Relaxed surfaces of LiAl2VN4 (I-42m)

Miller indices refer to the conventional cell with roughly a = 4.5 Å, c = 8.4 Å. A slab's termination, or an adsorbate's site, needn't be the most stable one. Unless it was free, the lattice is the bulk crystal's, which may come from another functional.

A (110) slab (8 Al, 4 Li, 16 N and 4 V atoms), relaxed in r2SCAN:
32
Lattice="5.2969 0 0 -1.5228 5.0733 0 0 0 27.2063" pbc="T T F"
N 1.249 2.889 7.355
Al 0.027 3.798 8.33
Li 4.854 0.21 8.734
V 2.026 2.311 8.693
N 1.802 0.481 8.84
N 3.714 3.051 8.84
N 0.923 3.132 10.098
Al 4.482 2.466 10.462
Al 1.062 4.988 10.461
N 4.329 0.598 10.618
Li 1.803 2.477 11.94
N 1.662 0.425 12.029
N 3.728 3.203 12.029
V 3.704 5.004 12.034
N 4.357 0.578 13.478
Al 4.467 2.466 13.603
Al 1.057 5.002 13.603
N 0.947 3.114 13.728
N 1.841 0.666 15.177
V 1.817 2.467 15.172
N 3.549 2.961 15.178
Li 3.69 5.014 15.266
N 0.919 3.135 16.588
Al 4.472 2.451 16.745
Al 1.072 5.002 16.744
N 4.333 0.595 17.108
N 1.827 0.514 18.366
N 3.689 3.018 18.366
Li 1.445 2.747 18.473
V -1.383 4.848 18.513
Al 3.437 1.261 18.877
N 4.659 0.352 19.852

A (110) slab (8 Al, 4 Li, 16 N and 4 V atoms), relaxed in r2SCAN with the first 16 atoms held:
32
Lattice="5.2969 0 0 -1.5228 5.0733 0 0 0 25.7731" pbc="T T F"
N 4.419 0.653 10.442
Al 2.648 0 10.589
Al -0.761 2.537 10.589
N 1.01 3.189 10.737
Li 0 0 12.17
N 1.909 0.734 12.17
V 1.887 2.537 12.17
N 3.62 3.034 12.17
N 1.01 3.189 13.603
Al 2.648 0 13.751
Al -0.761 2.537 13.751
N 4.419 0.653 13.898
V 0 0 15.331
N 1.733 0.497 15.331
Li 1.887 2.537 15.331
N 3.796 3.271 15.331
N 0.965 3.223 7.162
N 4.383 0.68 7.562
Al -0.56 2.488 7.594
Al 1.23 4.894 7.594
Li 1.905 2.523 8.859
V 5.293 0.003 8.987
N 1.724 0.51 9.01
N 3.781 3.276 9.01
N 4.423 0.65 16.769
Al 2.659 0.014 16.923
Al 4.525 2.523 16.923
N 0.943 3.239 17.169
N 1.85 0.845 18.388
N 3.497 3.058 18.388
Li -1.449 5.019 18.363
V 1.896 2.53 18.544

A (101) slab (12 Al, 6 Li, 24 N and 6 V atoms), relaxed in r2SCAN with the first 18 atoms held:
48
Lattice="5.2969 0 0 -1.5228 8.1068 0 0 0 26.4312" pbc="T T F"
Li 3.41 0.879 11.237
Li 0 4.932 11.237
N 1.501 0.419 11.809
N 3.388 4.473 11.809
Al 0.761 2.112 12.226
Al 2.648 6.165 12.226
N 4.287 1.818 12.828
N 0.878 5.871 12.828
V 3.41 3.344 13.216
V 0 7.398 13.216
N 1.677 3.033 13.603
N 3.564 7.087 13.603
Al 4.171 0.524 14.205
Al 0.761 4.577 14.205
N 2.4 0 14.622
N 4.287 4.054 14.622
Li 1.523 1.757 15.194
Li 3.41 5.81 15.194
Li 5.259 0.137 7.328
N 0.114 3.551 7.949
N 2.023 7.712 7.892
Al 2.687 1.026 8.598
Al -0.699 5.013 8.581
N 0.906 0.872 8.829
N 2.816 4.998 8.864
V 0.032 2.452 9.227
V 1.935 6.518 9.175
N 0.161 6.243 9.598
N 3.543 2.204 9.652
Al 2.601 3.714 10.24
Al -0.792 7.734 10.255
N 0.868 3.175 10.677
N 2.751 7.221 10.66
N 4.914 1.282 15.761
N 1.506 5.343 15.764
Al 4.203 2.954 16.181
Al 0.779 7.017 16.185
N 2.438 2.736 16.806
N -0.97 6.754 16.811
V 4.91 0.193 17.227
V 1.484 4.252 17.236
N -0.24 3.919 17.552
N 1.61 7.976 17.618
Al 3.953 5.307 17.824
Al 2.07 1.319 17.861
N 0.435 0.952 18.496
N 2.309 5.095 18.526
Li 1.622 6.75 19.093
